Relaxed structures: P63mc AlN(10-10) on Immm K2PtS2(011)

4 cells of AlN(10-10) on 3 of K2PtS2(011), with [1-210] along [11-1]; the film is strained by +4.2% and −1.6% in the plane and −0.4% along its normal. The learned potential PET-MAD placed the film on the substrate, for up to three pairs of terminations. DFT then relaxed up to 6 Å on each side of the interface, with the rest of the substrate held and the rest of the film rigid, and the same atoms of each slab alone.

The interface (56 Al, 24 K, 56 N, 12 Pt and 24 S atoms), relaxed in r2SCAN+rVV10:
172
Lattice="1.8051 5.8401 0 -9.0253 5.8401 0 0 0 53.76" pbc="T T F"
K -0.001 1.288 7.275
K -5.416 7.128 7.275
K -1.806 7.128 7.275
S -5.419 3.858 7.641
S -1.809 3.858 7.641
S -7.224 9.698 7.641
Pt -7.226 4.74 8.886
Pt -3.615 4.74 8.886
Pt -0.005 4.74 8.886
S -5.419 5.673 10.111
S -1.809 5.673 10.111
S -7.224 11.513 10.111
K -1.806 2.476 10.643
K -7.221 8.316 10.643
K -3.611 8.316 10.643
K -7.22 5.433 12.763
K -3.61 5.433 12.763
K 0 5.433 12.763
S 0 2.225 13.269
S -5.415 8.065 13.269
S -1.805 8.065 13.269
Pt -1.805 3.152 14.493
Pt -7.22 8.993 14.493
Pt -3.61 8.993 14.493
S -3.61 4.08 15.716
S 0 4.08 15.716
S -5.415 9.92 15.716
K 0 0.871 16.222
K -5.415 6.712 16.222
K -1.805 6.712 16.222
K -5.415 3.857 18.387
K -1.805 3.857 18.387
K -7.22 9.697 18.387
S -7.22 6.489 18.893
S -3.61 6.489 18.893
S 0 6.489 18.893
Pt 0 1.576 20.116
Pt -5.415 7.416 20.116
Pt -1.805 7.416 20.116
S -1.805 2.504 21.34
S -7.22 8.344 21.34
S -3.61 8.344 21.34
K -7.22 5.135 21.846
K -3.61 5.135 21.846
K 0 5.135 21.846
K 0.018 2.285 23.927
K -1.838 8.009 23.949
K -5.419 8.078 24.092
S -7.156 10.789 24.345
S -1.972 4.881 24.512
S -5.35 4.908 24.64
Pt -0.007 5.738 25.596
Pt -7.248 5.805 25.759
Pt -3.612 5.736 25.985
S -0.09 0.893 26.777
K -1.846 3.262 27.068
S -1.611 6.384 27.182
S -5.553 6.622 27.237
K -7.433 9.356 27.284
K -3.502 9 27.374
Al -1.405 5.893 29.641
Al -6.256 7.227 29.646
N -3.987 3.423 29.694
N -7.979 7.81 29.668
N -7.139 10.703 29.69
N -3.129 6.367 29.765
Al -2.317 2.933 30.033
Al -5.46 10.244 29.981
Al -0.081 0.712 30.397
Al 0.816 3.594 30.477
N -1.057 4.191 30.451
Al -4.172 5.086 30.483
N -6.025 5.607 30.548
N -0.164 7.053 30.492
Al -3.265 7.991 30.517
N -5.122 8.517 30.475
Al -1.706 4.386 32.322
N -3.558 4.885 32.324
Al -6.685 5.833 32.338
N -8.534 6.358 32.292
Al -0.81 7.248 32.332
N -2.651 7.819 32.337
Al -5.789 8.712 32.318
N -7.629 9.272 32.317
Al 0.33 2.156 33.186
N -1.534 2.709 33.18
Al -4.632 3.624 33.203
Al 1.249 5.082 33.186
N -0.618 5.618 33.209
Al -3.723 6.536 33.194
N -5.587 7.08 33.208
N -4.702 9.998 33.193
Al -2.159 2.892 34.984
N -4.016 3.434 34.981
Al -1.256 5.812 34.984
N -3.113 6.354 34.981
Al -6.22 7.272 34.984
N -8.077 7.814 34.981
Al -5.317 10.193 34.984
N -7.175 10.734 34.981
Al -0.128 0.703 35.879
Al 0.774 3.623 35.879
N -1.083 4.164 35.882
Al -4.189 5.083 35.879
N -6.047 5.624 35.882
N -0.181 7.084 35.882
Al -3.287 8.003 35.879
N -5.145 8.544 35.882
Al -1.707 4.352 37.66
N -3.564 4.894 37.656
Al -6.671 5.812 37.66
N -8.528 6.354 37.656
Al -0.805 7.272 37.66
N -2.662 7.814 37.656
Al -5.769 8.733 37.66
N -7.626 9.274 37.656
Al 0.323 2.163 38.555
N -1.535 2.704 38.558
Al -4.641 3.623 38.555
Al 1.226 5.083 38.555
N -0.632 5.624 38.558
Al -3.738 6.543 38.555
N -5.596 7.084 38.558
N -4.694 10.004 38.558
Al -2.159 2.892 40.336
N -4.016 3.434 40.332
Al -1.256 5.812 40.336
N -3.113 6.354 40.332
Al -6.22 7.272 40.336
N -8.077 7.814 40.332
Al -5.317 10.193 40.336
N -7.175 10.734 40.332
Al -0.128 0.703 41.231
Al 0.774 3.623 41.231
N -1.083 4.164 41.234
Al -4.189 5.083 41.231
N -6.047 5.624 41.234
N -0.181 7.084 41.234
Al -3.287 8.003 41.231
N -5.145 8.544 41.234
Al -1.694 4.348 43.018
N -3.558 4.891 43.015
Al -6.658 5.808 43.018
N -8.522 6.351 43.015
Al -0.791 7.268 43.018
N -2.656 7.811 43.015
Al -5.755 8.728 43.018
N -7.62 9.271 43.015
Al 0.307 2.167 43.863
N -1.532 2.703 43.896
Al -4.656 3.628 43.863
Al 1.21 5.088 43.863
N -0.629 5.623 43.896
Al -3.754 6.548 43.863
N -5.593 7.083 43.896
N -4.691 10.003 43.896
N -3.985 3.421 45.714
N -3.083 6.341 45.714
N -8.047 7.801 45.714
N -7.144 10.721 45.714
Al -2.12 2.882 45.763
Al -1.218 5.802 45.763
Al -6.182 7.262 45.763
Al -5.279 10.182 45.763
Al -0.257 0.741 46.324
Al 0.646 3.661 46.324
Al -4.318 5.121 46.324
Al -3.416 8.041 46.324
N -1.039 4.149 46.505
N -6.003 5.609 46.505
N -0.137 7.069 46.505
N -5.101 8.529 46.505

The strained slab of P63mc AlN(10-10) alone (56 Al and 56 N atoms), relaxed in r2SCAN+rVV10:
112
Lattice="1.8051 5.8401 0 -9.0253 5.8401 0 0 0 30.24" pbc="T T F"
N -3.969 3.42 6.709
N -3.066 6.34 6.709
N -8.03 7.8 6.709
N -7.128 10.72 6.709
Al -2.286 2.932 6.898
Al -1.383 5.852 6.898
Al -6.347 7.312 6.898
Al -5.445 10.232 6.898
Al -0.085 0.692 7.454
Al 0.818 3.612 7.454
N -1.049 4.152 7.514
Al -4.146 5.072 7.453
N -6.013 5.612 7.514
N -0.146 7.072 7.514
Al -3.244 7.992 7.454
N -5.11 8.532 7.514
N -3.56 4.894 9.323
N -8.524 6.354 9.324
N -2.657 7.814 9.324
N -7.621 9.274 9.324
Al -1.717 4.357 9.353
Al -6.681 5.817 9.353
Al -0.814 7.277 9.353
Al -5.778 8.737 9.353
Al 0.341 2.159 10.201
N -1.528 2.702 10.212
Al -4.623 3.619 10.201
Al 1.244 5.079 10.201
N -0.625 5.622 10.212
Al -3.72 6.539 10.201
N -5.589 7.082 10.212
N -4.686 10.003 10.212
Al -2.156 2.893 11.996
N -4.013 3.434 11.993
Al -1.254 5.813 11.996
N -3.111 6.355 11.993
Al -6.218 7.273 11.996
N -8.075 7.815 11.993
Al -5.315 10.193 11.996
N -7.172 10.735 11.993
Al -0.126 0.703 12.892
Al 0.777 3.623 12.892
N -1.081 4.165 12.895
Al -4.187 5.083 12.892
N -6.045 5.625 12.895
N -0.178 7.085 12.895
Al -3.284 8.004 12.892
N -5.142 8.545 12.895
Al -1.705 4.353 14.672
N -3.562 4.894 14.669
Al -6.669 5.813 14.672
N -8.526 6.355 14.669
Al -0.802 7.273 14.672
N -2.659 7.815 14.669
Al -5.766 8.733 14.672
N -7.623 9.275 14.669
Al 0.326 2.163 15.568
N -1.532 2.705 15.571
Al -4.638 3.623 15.568
Al 1.228 5.083 15.568
N -0.63 5.625 15.571
Al -3.736 6.543 15.568
N -5.594 7.085 15.571
N -4.691 10.005 15.571
Al -2.156 2.893 17.348
N -4.013 3.434 17.345
Al -1.254 5.813 17.348
N -3.111 6.355 17.345
Al -6.218 7.273 17.348
N -8.075 7.815 17.345
Al -5.315 10.193 17.348
N -7.172 10.735 17.345
Al -0.126 0.703 18.243
Al 0.777 3.623 18.243
N -1.081 4.165 18.246
Al -4.187 5.083 18.243
N -6.045 5.625 18.246
N -0.178 7.085 18.246
Al -3.284 8.004 18.243
N -5.142 8.545 18.246
Al -1.691 4.349 20.031
N -3.556 4.892 20.028
Al -6.655 5.809 20.031
N -8.52 6.352 20.028
Al -0.789 7.269 20.031
N -2.653 7.812 20.028
Al -5.753 8.729 20.031
N -7.617 9.272 20.028
Al 0.31 2.168 20.876
N -1.529 2.703 20.908
Al -4.654 3.628 20.876
Al 1.213 5.088 20.876
N -0.627 5.623 20.908
Al -3.751 6.548 20.876
N -5.591 7.083 20.908
N -4.688 10.003 20.908
N -3.983 3.422 22.726
N -3.08 6.342 22.726
N -8.044 7.802 22.726
N -7.142 10.722 22.726
Al -2.118 2.882 22.775
Al -1.215 5.802 22.775
Al -6.179 7.262 22.775
Al -5.277 10.182 22.775
Al -0.254 0.742 23.337
Al 0.648 3.662 23.337
Al -4.316 5.122 23.337
Al -3.413 8.042 23.337
N -1.037 4.149 23.518
N -6.001 5.609 23.518
N -0.134 7.069 23.518
N -5.098 8.529 23.518
